Relaxed structures from a DFT study of the reaction Be (adatom) + Al (top layer) → Be (top layer) + Al (adatom) (incorporation of an adatom) on clean AlN(11-20)

They can include metastable forms and reference structures, such as a clean host or a free molecule. Learned potentials proposed many of the starting structures, and made any amorphous part.

A slab (Al40BeH16N40), relaxed in r2SCAN+rVV10 with the first 32 atoms held:
97
Lattice="10.7519 0 0 0 9.9456 0 0 0 22.5" pbc="T T F"
H 3.729 1.994 6
H 9.105 1.994 6
H 1.647 4.48 6
H 7.022 4.48 6
H 3.729 6.966 6
H 9.105 6.966 6
H 1.647 9.453 6
H 7.022 9.453 6
H 1.376 2.213 6.469
H 6.752 2.213 6.469
H 4 4.699 6.469
H 9.376 4.699 6.469
H 1.376 7.186 6.469
H 6.752 7.186 6.469
H 4 9.672 6.469
H 9.376 9.672 6.469
Al 0.896 0 7.3
Al 6.272 0 7.3
N 0.896 1.898 7.3
N 6.272 1.898 7.3
Al 4.48 2.486 7.3
Al 9.856 2.486 7.3
N 4.48 4.385 7.3
N 9.856 4.385 7.3
Al 0.896 4.973 7.3
Al 6.272 4.973 7.3
N 0.896 6.871 7.3
N 6.272 6.871 7.3
Al 4.48 7.459 7.3
Al 9.856 7.459 7.3
N 4.48 9.357 7.3
N 9.856 9.357 7.3
Al 3.558 0.022 8.846
Al 8.942 0.019 8.846
Al 1.814 2.508 8.848
Al 7.196 2.509 8.841
Al 3.555 4.994 8.846
Al 8.942 5.001 8.846
Al 7.196 7.479 8.843
N 3.599 1.911 8.864
N 8.974 1.909 8.859
N 1.777 4.397 8.866
N 7.153 4.4 8.862
N 3.598 6.883 8.868
N 8.977 6.888 8.867
Al 1.812 7.481 8.853
N 1.78 9.37 8.864
N 7.153 9.366 8.865
Al 0.894 0.012 10.406
Al 6.259 0.022 10.388
N 0.918 1.915 10.398
N 6.284 1.918 10.388
Al 4.487 2.501 10.396
Al 9.872 2.5 10.391
N 4.457 4.403 10.402
N 9.847 4.398 10.382
Al 0.887 4.991 10.404
Al 6.251 4.981 10.383
N 0.924 6.887 10.405
N 6.262 6.884 10.406
Al 4.467 7.482 10.404
Al 9.882 7.476 10.42
N 4.466 9.377 10.399
N 9.852 9.374 10.381
N 8.96 1.894 11.94
N 7.168 4.392 11.94
N 8.96 6.873 11.936
Al 7.227 7.478 11.909
Al 3.578 0.001 12.005
N 3.59 1.901 11.969
Al 1.8 2.498 12.007
Al 7.196 2.491 11.975
N 1.78 4.399 11.982
Al 3.552 4.979 12.002
Al 8.964 4.987 11.982
N 3.59 6.875 11.999
N 1.81 9.355 11.97
N 7.168 9.357 11.955
Al 8.976 9.941 11.989
Al 1.748 7.463 12.051
Al 0.741 0.095 13.324
Al 6.151 0.138 13.319
Al 4.627 2.598 13.322
Al 10.018 2.554 13.319
Al 6.138 4.988 13.317
Al 0.699 5.103 13.345
Al 4.626 7.561 13.345
N 0.917 1.867 13.492
N 6.276 1.908 13.477
N 9.843 4.318 13.458
N 4.481 4.374 13.494
N 0.806 6.87 13.514
N 4.534 9.323 13.49
N 9.863 9.371 13.465
N 6.323 6.819 13.579
Al 9.812 7.541 13.614
Be 7.599 7.038 14.467

A slab (Al40BeH16N40), relaxed in r2SCAN+rVV10 with the first 32 atoms held:
97
Lattice="10.7519 0 0 0 9.9456 0 0 0 22.5" pbc="T T F"
H 3.729 1.994 6
H 9.105 1.994 6
H 1.647 4.48 6
H 7.022 4.48 6
H 3.729 6.966 6
H 9.105 6.966 6
H 1.647 9.453 6
H 7.022 9.453 6
H 1.376 2.213 6.469
H 6.752 2.213 6.469
H 4 4.699 6.469
H 9.376 4.699 6.469
H 1.376 7.186 6.469
H 6.752 7.186 6.469
H 4 9.672 6.469
H 9.376 9.672 6.469
Al 0.896 0 7.3
Al 6.272 0 7.3
N 0.896 1.898 7.3
N 6.272 1.898 7.3
Al 4.48 2.486 7.3
Al 9.856 2.486 7.3
N 4.48 4.385 7.3
N 9.856 4.385 7.3
Al 0.896 4.973 7.3
Al 6.272 4.973 7.3
N 0.896 6.871 7.3
N 6.272 6.871 7.3
Al 4.48 7.459 7.3
Al 9.856 7.459 7.3
N 4.48 9.357 7.3
N 9.856 9.357 7.3
Al 3.562 0.021 8.848
Al 8.931 0.022 8.841
Al 1.821 2.507 8.846
Al 7.186 2.514 8.846
Al 8.931 4.993 8.843
Al 1.818 7.481 8.846
Al 7.186 7.478 8.846
N 3.599 1.91 8.866
N 8.975 1.914 8.862
N 1.778 4.397 8.868
N 7.15 4.401 8.867
Al 3.564 4.995 8.853
N 3.596 6.884 8.864
N 8.975 6.88 8.865
N 1.777 9.37 8.864
N 7.154 9.368 8.859
Al 0.889 0.014 10.396
Al 6.255 0.014 10.391
N 0.919 1.916 10.402
N 6.281 1.911 10.382
Al 4.489 2.505 10.404
Al 9.877 2.495 10.383
N 4.452 4.401 10.405
N 9.866 4.398 10.406
Al 0.909 4.995 10.404
Al 6.245 4.99 10.42
N 0.91 6.891 10.399
N 6.276 6.888 10.381
Al 4.482 7.471 10.406
Al 9.869 7.481 10.388
N 4.458 9.374 10.398
N 9.844 9.378 10.388
N 8.959 1.906 11.94
N 7.168 4.386 11.936
Al 8.9 4.992 11.909
N 7.168 9.353 11.94
Al 3.576 0.011 12.008
Al 8.931 0.005 11.974
N 3.596 1.913 11.982
Al 1.824 2.493 12.002
Al 7.164 2.5 11.982
N 1.786 4.388 11.999
N 3.565 6.869 11.97
N 8.96 6.871 11.955
Al 1.798 7.46 12.005
Al 7.152 7.455 11.989
N 1.786 9.36 11.969
Al 3.628 4.976 12.051
Al 0.748 0.112 13.322
Al 6.11 0.067 13.319
Al 9.99 2.501 13.317
Al 4.677 2.616 13.345
Al 0.75 5.075 13.345
Al 4.634 7.554 13.324
Al 9.977 7.597 13.319
N 6.285 1.832 13.458
N 0.895 1.888 13.494
N 4.57 4.383 13.514
N 0.842 6.837 13.49
N 6.265 6.884 13.465
N 4.459 9.326 13.492
N 9.852 9.367 13.477
N 9.805 4.332 13.579
Al 6.316 5.054 13.614
Be 8.529 4.551 14.466

A slab (Al40BeH16N40), relaxed in r2SCAN+rVV10 with the first 32 atoms held:
97
Lattice="10.7519 0 0 0 9.9456 0 0 0 22.5" pbc="T T F"
H 3.729 1.994 6
H 9.105 1.994 6
H 1.647 4.48 6
H 7.022 4.48 6
H 3.729 6.966 6
H 9.105 6.966 6
H 1.647 9.453 6
H 7.022 9.453 6
H 1.376 2.213 6.469
H 6.752 2.213 6.469
H 4 4.699 6.469
H 9.376 4.699 6.469
H 1.376 7.186 6.469
H 6.752 7.186 6.469
H 4 9.672 6.469
H 9.376 9.672 6.469
Al 0.896 0 7.3
Al 6.272 0 7.3
N 0.896 1.898 7.3
N 6.272 1.898 7.3
Al 4.48 2.486 7.3
Al 9.856 2.486 7.3
N 4.48 4.385 7.3
N 9.856 4.385 7.3
Al 0.896 4.973 7.3
Al 6.272 4.973 7.3
N 0.896 6.871 7.3
N 6.272 6.871 7.3
Al 4.48 7.459 7.3
Al 9.856 7.459 7.3
N 4.48 9.357 7.3
N 9.856 9.357 7.3
Al 3.559 0.019 8.849
Al 8.936 0.021 8.845
Al 1.815 2.508 8.847
Al 7.192 2.506 8.845
Al 3.561 5 8.849
Al 8.934 4.997 8.844
Al 1.818 7.48 8.848
Al 7.188 7.483 8.843
N 3.598 1.912 8.865
N 8.974 1.911 8.863
N 1.779 4.397 8.87
N 7.151 4.394 8.864
N 3.604 6.885 8.87
N 8.97 6.883 8.859
N 1.777 9.37 8.864
N 7.153 9.371 8.862
Al 0.886 0.014 10.398
Al 6.256 0.015 10.392
N 0.911 1.917 10.397
N 6.284 1.913 10.391
Al 4.49 2.488 10.397
Al 9.867 2.502 10.394
N 4.467 4.393 10.419
N 9.837 4.402 10.395
Al 0.878 4.993 10.4
Al 6.261 4.996 10.388
N 0.904 6.888 10.388
N 6.279 6.887 10.381
Al 4.487 7.484 10.426
Al 9.86 7.475 10.393
N 4.462 9.383 10.398
N 9.841 9.376 10.391
Al 3.542 5.018 11.949
N 8.934 6.876 11.945
Al 8.942 0.008 11.988
N 3.584 1.902 11.972
N 8.964 1.902 11.958
Al 1.798 2.484 12.002
Al 7.183 2.469 11.99
N 1.788 4.385 11.981
N 7.151 4.366 11.957
Al 8.941 4.981 11.991
N 3.582 6.885 11.964
Al 1.801 7.466 11.995
Al 7.149 7.481 11.982
N 1.785 9.365 11.965
N 7.163 9.371 11.951
Al 3.578 9.918 12.018
Al 0.733 0.098 13.331
Al 6.107 0.068 13.329
Al 4.636 2.51 13.338
Al 10.01 2.589 13.325
Al 0.721 5.097 13.339
Al 6.183 5.111 13.314
Al 9.971 7.578 13.309
N 0.894 1.87 13.493
N 6.28 1.855 13.488
N 9.842 4.357 13.482
N 0.846 6.863 13.454
N 6.263 6.864 13.462
N 4.472 9.325 13.511
N 9.837 9.347 13.485
N 4.48 4.33 13.58
Al 4.502 7.493 13.605
Be 3.932 5.393 14.588

A slab (Al40BeH16N40), relaxed in r2SCAN+rVV10 with the first 32 atoms held:
97
Lattice="10.7519 0 0 0 9.9456 0 0 0 22.5" pbc="T T F"
H 3.729 1.994 6
H 9.105 1.994 6
H 1.647 4.48 6
H 7.022 4.48 6
H 3.729 6.966 6
H 9.105 6.966 6
H 1.647 9.453 6
H 7.022 9.453 6
H 1.376 2.213 6.469
H 6.752 2.213 6.469
H 4 4.699 6.469
H 9.376 4.699 6.469
H 1.376 7.186 6.469
H 6.752 7.186 6.469
H 4 9.672 6.469
H 9.376 9.672 6.469
Al 0.896 0 7.3
Al 6.272 0 7.3
N 0.896 1.898 7.3
N 6.272 1.898 7.3
Al 4.48 2.486 7.3
Al 9.856 2.486 7.3
N 4.48 4.385 7.3
N 9.856 4.385 7.3
Al 0.896 4.973 7.3
Al 6.272 4.973 7.3
N 0.896 6.871 7.3
N 6.272 6.871 7.3
Al 4.48 7.459 7.3
Al 9.856 7.459 7.3
N 4.48 9.357 7.3
N 9.856 9.357 7.3
Al 3.56 0.02 8.845
Al 8.937 0.022 8.847
Al 1.817 2.51 8.844
Al 7.191 2.513 8.849
Al 3.564 4.996 8.843
Al 8.934 4.993 8.848
Al 1.816 7.48 8.845
Al 7.193 7.478 8.849
N 3.601 1.908 8.864
N 8.973 1.911 8.87
N 1.781 4.397 8.859
N 7.148 4.398 8.87
N 3.599 6.885 8.862
N 8.975 6.884 8.864
N 1.778 9.37 8.863
N 7.154 9.371 8.865
Al 0.885 0.016 10.394
Al 6.262 0.002 10.398
N 0.915 1.915 10.395
N 6.285 1.906 10.419
Al 4.491 2.509 10.389
Al 9.874 2.507 10.4
N 4.473 4.4 10.381
N 9.848 4.401 10.388
Al 0.891 4.988 10.393
Al 6.265 4.998 10.426
N 0.911 6.889 10.391
N 6.29 6.897 10.398
Al 4.496 7.474 10.393
Al 9.866 7.473 10.398
N 4.468 9.373 10.391
N 9.841 9.377 10.397
Al 7.21 2.532 11.949
N 1.818 4.39 11.945
N 3.601 1.88 11.957
N 8.964 1.899 11.981
Al 1.811 2.495 11.991
N 7.17 4.399 11.964
Al 3.603 4.994 11.982
Al 8.951 4.979 11.995
N 3.589 6.885 11.951
N 8.967 6.878 11.965
Al 7.174 7.432 12.019
Al 1.81 7.467 11.988
N 1.788 9.362 11.958
N 7.168 9.361 11.972
Al 3.569 9.928 11.99
Al 8.954 9.943 12.002
Al 6.116 0.024 13.338
Al 0.742 0.103 13.325
Al 4.569 2.624 13.314
Al 10.031 2.61 13.34
Al 0.781 5.092 13.309
Al 4.645 7.527 13.329
Al 10.019 7.557 13.331
N 0.91 1.871 13.482
N 4.489 4.378 13.462
N 9.906 4.377 13.455
N 6.279 6.839 13.511
N 0.915 6.861 13.485
N 4.472 9.315 13.488
N 9.858 9.33 13.493
N 6.272 1.844 13.581
Al 6.249 5.006 13.606
Be 6.82 2.907 14.588

A slab (Al40BeH16N40), relaxed in r2SCAN+rVV10 with the first 32 atoms held:
97
Lattice="10.7519 0 0 0 9.9456 0 0 0 22.5" pbc="T T F"
H 3.729 1.994 6
H 9.105 1.994 6
H 1.647 4.48 6
H 7.022 4.48 6
H 3.729 6.966 6
H 9.105 6.966 6
H 1.647 9.453 6
H 7.022 9.453 6
H 1.376 2.213 6.469
H 6.752 2.213 6.469
H 4 4.699 6.469
H 9.376 4.699 6.469
H 1.376 7.186 6.469
H 6.752 7.186 6.469
H 4 9.672 6.469
H 9.376 9.672 6.469
Al 0.896 0 7.3
Al 6.272 0 7.3
N 0.896 1.898 7.3
N 6.272 1.898 7.3
Al 4.48 2.486 7.3
Al 9.856 2.486 7.3
N 4.48 4.385 7.3
N 9.856 4.385 7.3
Al 0.896 4.973 7.3
Al 6.272 4.973 7.3
N 0.896 6.871 7.3
N 6.272 6.871 7.3
Al 4.48 7.459 7.3
Al 9.856 7.459 7.3
N 4.48 9.357 7.3
N 9.856 9.357 7.3
Al 3.559 0.025 8.844
Al 8.938 0.019 8.85
Al 1.817 2.511 8.849
Al 7.197 2.501 8.846
N 7.159 4.39 8.846
Al 3.559 4.998 8.845
Al 8.941 4.991 8.849
Al 1.809 7.483 8.848
Al 7.189 7.481 8.849
N 3.6 1.913 8.866
N 8.982 1.909 8.866
N 1.778 4.4 8.868
N 3.593 6.886 8.861
N 8.97 6.881 8.867
N 1.775 9.373 8.867
N 7.155 9.369 8.866
Al 0.883 0.021 10.401
Al 6.265 0 10.405
N 0.922 1.923 10.405
N 6.294 1.901 10.397
Al 4.503 2.503 10.391
Al 9.874 2.503 10.401
N 4.471 4.403 10.394
N 9.85 4.404 10.401
Al 0.891 4.99 10.406
Al 6.269 4.988 10.365
N 0.895 6.891 10.394
N 6.272 6.888 10.392
Al 4.482 7.487 10.392
Al 9.847 7.469 10.408
N 4.462 9.386 10.393
N 9.839 9.371 10.401
N 7.159 4.391 11.903
N 3.563 6.895 11.941
Al 3.577 0.032 11.992
N 3.612 1.939 11.983
N 8.969 1.89 11.96
Al 1.817 2.502 12.011
Al 7.201 2.513 11.987
N 1.825 4.399 11.986
Al 3.602 5.009 11.982
Al 8.928 4.971 12.005
N 8.933 6.869 11.987
Al 7.13 7.396 12.032
Al 1.788 7.476 11.985
N 7.159 9.307 11.985
N 1.796 9.376 11.966
Al 8.938 9.935 12.003
Be 6.148 5.055 12.963
Al 0.74 0.11 13.33
Al 6.132 0.118 13.315
Al 4.715 2.605 13.314
Al 10.014 2.587 13.327
Al 0.733 5.089 13.321
Al 10.002 7.567 13.331
Al 4.529 7.604 13.363
N 0.903 1.877 13.493
N 6.324 1.871 13.484
N 4.649 4.403 13.473
N 9.863 4.353 13.476
N 6.122 6.623 13.457
N 0.886 6.856 13.474
N 9.855 9.336 13.493
N 4.497 9.373 13.472
Al 4.956 5.659 14.859

A slab (Al40BeH16N40), relaxed in r2SCAN+rVV10 with the first 32 atoms held:
97
Lattice="10.7519 0 0 0 9.9456 0 0 0 22.5" pbc="T T F"
H 3.729 1.994 6
H 9.105 1.994 6
H 1.647 4.48 6
H 7.022 4.48 6
H 3.729 6.966 6
H 9.105 6.966 6
H 1.647 9.453 6
H 7.022 9.453 6
H 1.376 2.213 6.469
H 6.752 2.213 6.469
H 4 4.699 6.469
H 9.376 4.699 6.469
H 1.376 7.186 6.469
H 6.752 7.186 6.469
H 4 9.672 6.469
H 9.376 9.672 6.469
Al 0.896 0 7.3
Al 6.272 0 7.3
N 0.896 1.898 7.3
N 6.272 1.898 7.3
Al 4.48 2.486 7.3
Al 9.856 2.486 7.3
N 4.48 4.385 7.3
N 9.856 4.385 7.3
Al 0.896 4.973 7.3
Al 6.272 4.973 7.3
N 0.896 6.871 7.3
N 6.272 6.871 7.3
Al 4.48 7.459 7.3
Al 9.856 7.459 7.3
N 4.48 9.357 7.3
N 9.856 9.357 7.3
Al 3.56 0.024 8.848
Al 8.941 0.022 8.849
Al 1.816 2.508 8.85
Al 7.194 2.51 8.848
Al 3.556 4.993 8.838
Al 8.938 4.994 8.85
Al 1.814 7.482 8.847
Al 7.195 7.48 8.838
N 3.598 1.908 8.866
N 8.979 1.91 8.866
N 1.773 4.397 8.863
N 7.156 4.398 8.859
N 3.595 6.885 8.857
N 8.978 6.887 8.875
N 1.778 9.37 8.867
N 7.156 9.368 8.865
Al 0.895 0.019 10.405
Al 6.265 0.024 10.394
N 0.919 1.918 10.405
N 6.292 1.918 10.398
Al 4.492 2.495 10.403
Al 9.871 2.503 10.401
N 4.459 4.391 10.367
N 9.842 4.404 10.399
Al 0.888 4.987 10.402
Al 6.254 4.968 10.396
N 0.918 6.889 10.401
N 6.272 6.881 10.385
Al 4.482 7.487 10.382
Al 9.881 7.479 10.412
N 4.469 9.383 10.401
N 9.848 9.378 10.399
N 3.592 6.869 11.935
Al 7.198 7.45 11.913
Al 8.952 0.009 11.999
N 3.613 1.905 12.004
N 8.957 1.909 11.964
Al 1.824 2.494 12.011
Al 7.179 2.529 12.008
N 1.799 4.39 11.968
N 7.133 4.418 11.966
Al 3.589 4.978 11.971
Al 8.92 4.967 11.994
N 8.969 6.875 11.984
Al 1.806 7.468 12.006
N 7.17 9.336 11.963
N 1.807 9.366 11.976
Al 3.592 9.939 12.027
Be 6.063 5.046 13.09
Al 0.747 0.119 13.325
Al 6.109 0.112 13.302
Al 10.011 2.596 13.326
Al 4.698 2.7 13.315
Al 0.738 5.087 13.319
Al 4.639 7.451 13.32
N 4.598 4.474 13.406
Al 10.001 7.561 13.427
N 0.899 1.887 13.495
N 6.274 1.864 13.481
N 9.849 4.367 13.485
N 6.329 6.722 13.49
N 0.907 6.852 13.495
N 4.533 9.225 13.484
N 9.868 9.351 13.479
Al 7.668 6.75 14.711

A slab (Al40BeH16N40), relaxed in r2SCAN+rVV10 with the first 32 atoms held:
97
Lattice="10.7519 0 0 0 9.9456 0 0 0 22.5" pbc="T T F"
H 3.729 1.994 6
H 9.105 1.994 6
H 1.647 4.48 6
H 7.022 4.48 6
H 3.729 6.966 6
H 9.105 6.966 6
H 1.647 9.453 6
H 7.022 9.453 6
H 1.376 2.213 6.469
H 6.752 2.213 6.469
H 4 4.699 6.469
H 9.376 4.699 6.469
H 1.376 7.186 6.469
H 6.752 7.186 6.469
H 4 9.672 6.469
H 9.376 9.672 6.469
Al 0.896 0 7.3
Al 6.272 0 7.3
N 0.896 1.898 7.3
N 6.272 1.898 7.3
Al 4.48 2.486 7.3
Al 9.856 2.486 7.3
N 4.48 4.385 7.3
N 9.856 4.385 7.3
Al 0.896 4.973 7.3
Al 6.272 4.973 7.3
N 0.896 6.871 7.3
N 6.272 6.871 7.3
Al 4.48 7.459 7.3
Al 9.856 7.459 7.3
N 4.48 9.357 7.3
N 9.856 9.357 7.3
Al 3.558 0.018 8.846
Al 8.941 0.024 8.847
Al 1.817 2.511 8.848
Al 7.195 2.513 8.843
Al 3.56 4.998 8.843
Al 1.814 7.479 8.847
Al 7.195 7.478 8.839
N 3.599 1.906 8.867
N 8.98 1.914 8.878
N 1.776 4.397 8.865
N 7.153 4.394 8.868
Al 8.938 4.992 8.854
N 3.595 6.886 8.858
N 8.977 6.883 8.861
N 1.776 9.37 8.865
N 7.158 9.372 8.857
Al 0.888 0.019 10.398
N 0.925 1.919 10.41
N 6.281 1.903 10.407
Al 4.486 2.51 10.393
Al 9.883 2.514 10.413
N 4.466 4.399 10.376
N 9.843 4.405 10.407
Al 0.892 4.987 10.406
Al 6.262 4.993 10.417
N 0.909 6.888 10.393
N 6.285 6.892 10.37
Al 4.491 7.47 10.392
Al 9.867 7.471 10.395
N 4.463 9.374 10.397
N 9.845 9.379 10.395
Al 6.258 9.944 10.382
Al 7.206 2.55 11.913
N 3.572 6.88 11.942
N 7.17 9.353 11.944
Al 8.951 -0.001 11.99
N 3.629 1.889 11.993
N 8.959 1.906 11.991
Al 1.825 2.493 12.018
N 1.821 4.388 11.972
N 7.138 4.403 11.987
Al 3.615 4.99 11.997
Al 8.917 4.985 12.018
N 8.966 6.881 11.954
Al 7.17 7.42 11.992
Al 1.804 7.466 11.991
N 1.784 9.365 11.965
Al 3.567 9.928 12.006
Be 6.078 5.173 13.162
Al 0.735 0.103 13.331
Al 4.659 2.676 13.306
Al 0.759 5.096 13.315
Al 4.651 7.486 13.322
Al 10.002 7.562 13.324
Al 6.095 9.941 13.285
Al 10.023 2.596 13.396
N 4.628 4.422 13.419
N 6.263 6.762 13.418
N 0.913 1.868 13.499
N 9.882 4.376 13.474
N 0.896 6.865 13.487
N 4.468 9.283 13.493
N 9.843 9.337 13.493
N 6.316 1.827 13.573
Al 7.577 2.248 14.842

A slab (Al40BeH16N40), relaxed in r2SCAN+rVV10 with the first 32 atoms held:
97
Lattice="10.7519 0 0 0 9.9456 0 0 0 22.5" pbc="T T F"
H 3.729 1.994 6
H 9.105 1.994 6
H 1.647 4.48 6
H 7.022 4.48 6
H 3.729 6.966 6
H 9.105 6.966 6
H 1.647 9.453 6
H 7.022 9.453 6
H 1.376 2.213 6.469
H 6.752 2.213 6.469
H 4 4.699 6.469
H 9.376 4.699 6.469
H 1.376 7.186 6.469
H 6.752 7.186 6.469
H 4 9.672 6.469
H 9.376 9.672 6.469
Al 0.896 0 7.3
Al 6.272 0 7.3
N 0.896 1.898 7.3
N 6.272 1.898 7.3
Al 4.48 2.486 7.3
Al 9.856 2.486 7.3
N 4.48 4.385 7.3
N 9.856 4.385 7.3
Al 0.896 4.973 7.3
Al 6.272 4.973 7.3
N 0.896 6.871 7.3
N 6.272 6.871 7.3
Al 4.48 7.459 7.3
Al 9.856 7.459 7.3
N 4.48 9.357 7.3
N 9.856 9.357 7.3
Al 3.557 0.023 8.842
Al 8.937 0.023 8.848
Al 3.557 4.995 8.836
Al 1.812 7.482 8.845
Al 7.195 7.475 8.841
N 3.597 1.905 8.87
N 8.977 1.91 8.868
Al 1.812 2.51 8.85
Al 7.192 2.513 8.852
N 1.774 4.398 8.863
N 7.152 4.396 8.863
Al 8.934 4.99 8.854
N 3.594 6.889 8.854
N 8.977 6.883 8.86
N 1.774 9.373 8.877
N 7.154 9.368 8.863
Al 0.87 0.026 10.409
Al 6.277 0.022 10.394
N 0.911 1.92 10.406
N 6.289 1.913 10.404
Al 4.498 2.508 10.396
Al 9.857 2.507 10.41
N 4.463 4.396 10.364
N 9.835 4.402 10.407
Al 0.877 4.985 10.398
Al 6.268 4.976 10.42
N 0.907 6.891 10.389
N 6.288 6.883 10.374
Al 4.505 7.467 10.373
Al 9.863 7.472 10.395
N 4.476 9.375 10.408
N 9.834 9.377 10.405
Al 3.556 0.019 11.933
N 3.568 6.888 11.909
Al 8.936 0.002 12.011
N 3.608 1.907 12.006
N 8.947 1.9 11.982
Al 1.809 2.501 12.007
Al 7.169 2.524 12.025
N 1.806 4.395 11.958
N 7.129 4.401 11.987
Al 3.595 4.987 11.959
Al 8.903 4.976 12.025
N 8.981 6.873 11.955
Al 7.189 7.416 11.989
Al 1.795 7.464 11.977
N 7.147 9.33 11.964
N 1.792 9.371 11.989
Be 6.112 5.155 13.166
Al 6.127 0.055 13.322
Al 10.005 2.612 13.329
Al 4.7 2.746 13.306
Al 0.751 5.087 13.314
Al 4.675 7.318 13.295
Al 10.007 7.558 13.33
Al 0.728 0.106 13.399
N 4.595 4.511 13.407
N 6.322 6.758 13.438
N 6.22 1.81 13.484
N 0.885 1.887 13.482
N 9.872 4.377 13.488
N 0.913 6.862 13.488
N 9.84 9.326 13.499
N 4.438 9.21 13.579
Al 3.136 9.487 14.838
